Relaxed point defects in Rh3SnInSe2 (R-3m)

Each is one defect in a periodic cell, named by the atoms that it adds and removes. Nearby atoms may have rearranged, and its site needn't be the most stable one. Unless it was free, the lattice is the bulk crystal's, which may come from another functional.

Sn in place of one In atom (In18Rh57Se38Sn20, charge +1), relaxed in r2SCAN:
133
Lattice="0 0 14.2299 -8.4809 11.4251 4.7433 -14.1348 -1.6322 -4.7433" pbc="T T T"
Rh -12.728 -0.818 -2.445
Rh -9.893 -0.818 -2.365
Rh -7.065 -0.817 -2.372
Sn -14.133 1.651 -2.377
Se -16.958 3.267 -0.609
Se -11.31 3.267 -0.608
In -11.307 -0.001 -0.004
In -5.663 0 0
Sn -0.002 0.001 0
In -14.131 4.897 -0.001
Se -14.13 1.626 0.605
Se -8.481 1.628 0.613
Se -2.865 1.656 0.597
Se -16.952 6.525 0.608
Rh -1.4 0.812 2.287
Sn -14.133 -1.632 2.372
Rh -15.543 0.814 2.372
Rh -12.719 0.812 2.372
Rh -9.893 0.813 2.379
Rh -7.065 0.815 2.373
Rh -4.236 0.813 2.378
Sn -16.955 3.261 2.375
Rh -14.13 3.263 2.364
Sn -11.306 3.259 2.374
Rh -8.481 3.26 2.373
Sn -5.655 3.262 2.381
Rh -2.824 3.264 2.377
Rh -18.368 5.707 2.371
Rh -15.543 5.71 2.372
Rh -12.717 5.713 2.371
Rh -9.893 5.707 2.374
Rh -7.062 5.705 2.375
Rh -4.238 5.712 2.372
Sn -19.771 8.152 2.364
Rh -16.954 8.159 2.37
Sn -14.133 8.157 2.363
Rh -11.306 8.161 2.364
Se -11.313 -0.006 4.138
Se -5.654 -0.004 4.135
Se -14.131 4.891 4.13
Se -8.48 4.889 4.137
Se -16.958 9.789 4.135
Se -11.348 9.769 4.143
In -14.132 1.635 4.746
In -8.477 1.631 4.745
In -2.824 1.634 4.74
In -16.96 6.527 4.742
In -11.312 6.52 4.743
In -5.645 6.519 4.745
Se -8.478 8.108 5.34
Se -19.793 8.163 5.348
Se -14.137 8.158 5.35
Se -14.131 -1.625 5.406
Se -16.963 3.263 5.351
Se -11.3 3.264 5.353
Se -5.644 3.263 5.358
Rh -8.477 9.808 7.016
Sn -11.29 0.007 7.126
Rh -8.473 0.002 7.117
Sn -5.648 0.002 7.115
Rh -2.823 0.002 7.115
Rh -15.547 2.441 7.106
Rh -12.719 2.445 7.107
Rh -7.061 2.449 7.117
Rh -9.888 2.454 7.117
Rh -4.235 2.451 7.124
Rh -16.957 4.894 7.114
Sn -14.136 4.898 7.105
Rh -11.305 4.897 7.115
Sn -8.476 4.895 7.125
Rh -5.653 4.899 7.117
Rh -18.377 7.342 7.107
Rh -15.551 7.344 7.113
Rh -12.725 7.339 7.113
Rh -7.066 7.348 7.124
Rh -9.894 7.351 7.123
Rh -19.788 9.791 7.115
Sn -16.965 9.791 7.115
Rh -14.14 9.791 7.113
Sn -11.323 9.785 7.103
Rh -14.129 -0.015 7.215
Se -8.484 11.418 8.824
Se -8.475 1.635 8.88
Se -2.818 1.629 8.882
Se -14.132 1.685 8.891
Se -16.967 6.529 8.872
Se -11.312 6.529 8.877
Se -5.649 6.53 8.879
In -16.966 3.274 9.485
In -11.3 3.273 9.487
In -5.652 3.265 9.488
In -19.789 8.16 9.491
In -14.135 8.162 9.485
In -8.48 8.158 9.484
Se -11.266 0.021 10.087
Se -5.653 0.004 10.095
Se -14.132 4.904 10.094
Se -8.48 4.902 10.099
Se -16.958 9.797 10.095
Se -11.298 9.799 10.091
Rh -11.305 1.632 11.863
Sn -8.479 1.635 11.866
Rh -5.659 1.634 11.86
Sn -2.842 1.641 11.866
Rh -15.55 4.088 11.856
Rh -12.718 4.086 11.856
Rh -9.894 4.08 11.859
Rh -7.069 4.083 11.858
Rh -4.244 4.087 11.86
Rh -19.787 6.528 11.857
Sn -16.957 6.531 11.85
Rh -14.131 6.533 11.857
Sn -11.305 6.534 11.856
Rh -8.482 6.53 11.866
Sn -5.656 6.532 11.856
Rh -21.21 8.979 11.937
Rh -18.374 8.978 11.853
Rh -15.546 8.979 11.856
Rh -12.718 8.98 11.85
Rh -9.892 8.981 11.859
Rh -7.069 8.979 11.858
Se -5.66 3.268 13.622
Se -19.749 8.14 13.633
Se -14.13 8.165 13.616
Se -8.481 8.167 13.625
In -8.48 4.896 14.231
In -16.948 9.793 14.23
In -11.306 9.793 14.233
Se -11.301 6.525 14.837
Se -5.653 6.527 14.84
Sn -8.479 8.143 16.608
Rh -12.717 10.612 16.595
Rh -9.883 10.613 16.682

In in place of one Sn atom (In20Rh57Se38Sn18, charge -1), relaxed in r2SCAN:
133
Lattice="0 0 14.2299 -8.4809 11.4251 4.7433 -14.1348 -1.6322 -4.7433" pbc="T T T"
Rh -12.721 -0.818 -2.38
Rh -9.895 -0.815 -2.37
Rh -7.067 -0.816 -2.372
Sn -14.134 1.631 -2.367
Se -16.964 3.263 -0.609
Se -11.308 3.262 -0.61
In -11.315 -0.005 0.012
In -5.649 0.002 0
In 0.001 0 0
In -14.135 4.896 0.002
Se -14.133 1.627 0.615
Se -8.479 1.631 0.609
Se -2.828 1.635 0.606
Se -16.962 6.53 0.611
Rh -15.556 0.833 2.372
Rh -12.712 0.835 2.373
Rh -9.882 0.818 2.382
Rh -7.06 0.818 2.37
Rh -4.236 0.816 2.374
Rh -1.411 0.817 2.365
Sn -16.962 3.265 2.374
Rh -14.137 3.277 2.361
Sn -11.307 3.264 2.373
Rh -8.478 3.269 2.368
Sn -5.653 3.265 2.373
Rh -2.829 3.263 2.373
Rh -18.375 5.714 2.374
Rh -15.55 5.719 2.375
Rh -12.717 5.717 2.374
Rh -9.893 5.714 2.371
Rh -7.066 5.717 2.372
Rh -4.24 5.713 2.372
Sn -19.789 8.163 2.377
Rh -16.963 8.164 2.372
Sn -14.133 8.161 2.372
Rh -11.305 8.164 2.37
Se -11.314 -0.005 4.128
Se -5.653 0 4.133
Se 0 0.001 4.123
Se -14.135 4.897 4.134
Se -8.481 4.897 4.133
Se -16.963 9.795 4.134
Se -11.313 9.792 4.138
In -14.135 1.622 4.732
In -8.483 1.633 4.742
In -16.96 6.532 4.746
In -11.306 6.533 4.744
In -5.656 6.531 4.745
In -2.818 1.627 4.756
Se -8.479 8.157 5.349
Se -16.959 3.264 5.353
Se -11.31 3.266 5.352
Se -5.654 3.265 5.352
Se -19.791 8.163 5.358
Se -14.129 8.16 5.354
Rh -14.133 -0.001 7.122
Sn -11.31 -0.001 7.109
Rh -8.482 -0.001 7.116
Sn -5.654 0.001 7.115
Rh -2.84 0 7.117
In 0.001 0 7.115
Rh -15.547 2.445 7.113
Rh -12.723 2.448 7.113
Rh -9.899 2.447 7.113
Rh -7.073 2.448 7.112
Rh -4.249 2.452 7.123
Rh -16.96 4.893 7.116
Sn -14.135 4.896 7.114
Rh -11.307 4.897 7.115
Sn -8.48 4.897 7.116
Rh -5.655 4.901 7.114
Rh -18.365 7.342 7.107
Rh -15.541 7.346 7.118
Rh -12.716 7.346 7.117
Rh -9.891 7.345 7.117
Rh -7.067 7.348 7.117
Rh -19.774 9.793 7.112
Sn -16.961 9.793 7.115
Rh -14.132 9.794 7.114
Sn -11.304 9.794 7.121
Rh -8.481 9.795 7.108
Se -14.136 1.637 8.881
Se -8.485 1.633 8.876
Se -2.823 1.63 8.872
Se -16.961 6.528 8.878
Se -11.305 6.528 8.878
Se -5.656 6.53 8.877
In -16.958 3.262 9.486
In -11.309 3.26 9.486
In -5.655 3.262 9.485
In -19.797 8.166 9.474
In -14.132 8.161 9.488
In -8.48 8.173 9.499
Se -11.302 0.002 10.092
Se -5.652 -0.002 10.096
Se 0.001 0 10.107
Se -14.134 4.897 10.097
Se -8.479 4.898 10.096
Se -16.962 9.794 10.097
Se -11.301 9.799 10.101
Rh -12.731 8.975 11.848
Rh -11.309 1.629 11.86
Sn -8.482 1.633 11.858
Rh -5.651 1.629 11.858
Sn -2.825 1.631 11.853
Rh -15.549 4.077 11.859
Rh -12.721 4.08 11.859
Rh -9.897 4.077 11.856
Rh -7.065 4.075 11.856
Rh -4.239 4.079 11.856
Rh -19.786 6.53 11.857
Sn -16.961 6.529 11.857
Rh -14.136 6.525 11.862
Sn -11.307 6.529 11.858
Rh -8.478 6.516 11.87
Sn -5.653 6.529 11.856
Rh -21.204 8.977 11.865
Rh -18.379 8.977 11.856
Rh -15.554 8.976 11.86
Rh -9.903 8.959 11.856
Rh -7.058 8.961 11.858
Se -5.653 3.263 13.619
Se -19.787 8.158 13.624
Se -14.136 8.163 13.621
Se -8.482 8.167 13.615
In -8.479 4.898 14.228
In -16.966 9.792 14.23
In -11.299 9.799 14.218
Se -11.306 6.531 14.84
Se -5.65 6.53 14.839
Sn -8.48 8.163 16.597
Rh -12.72 10.608 16.6
Rh -9.893 10.611 16.61
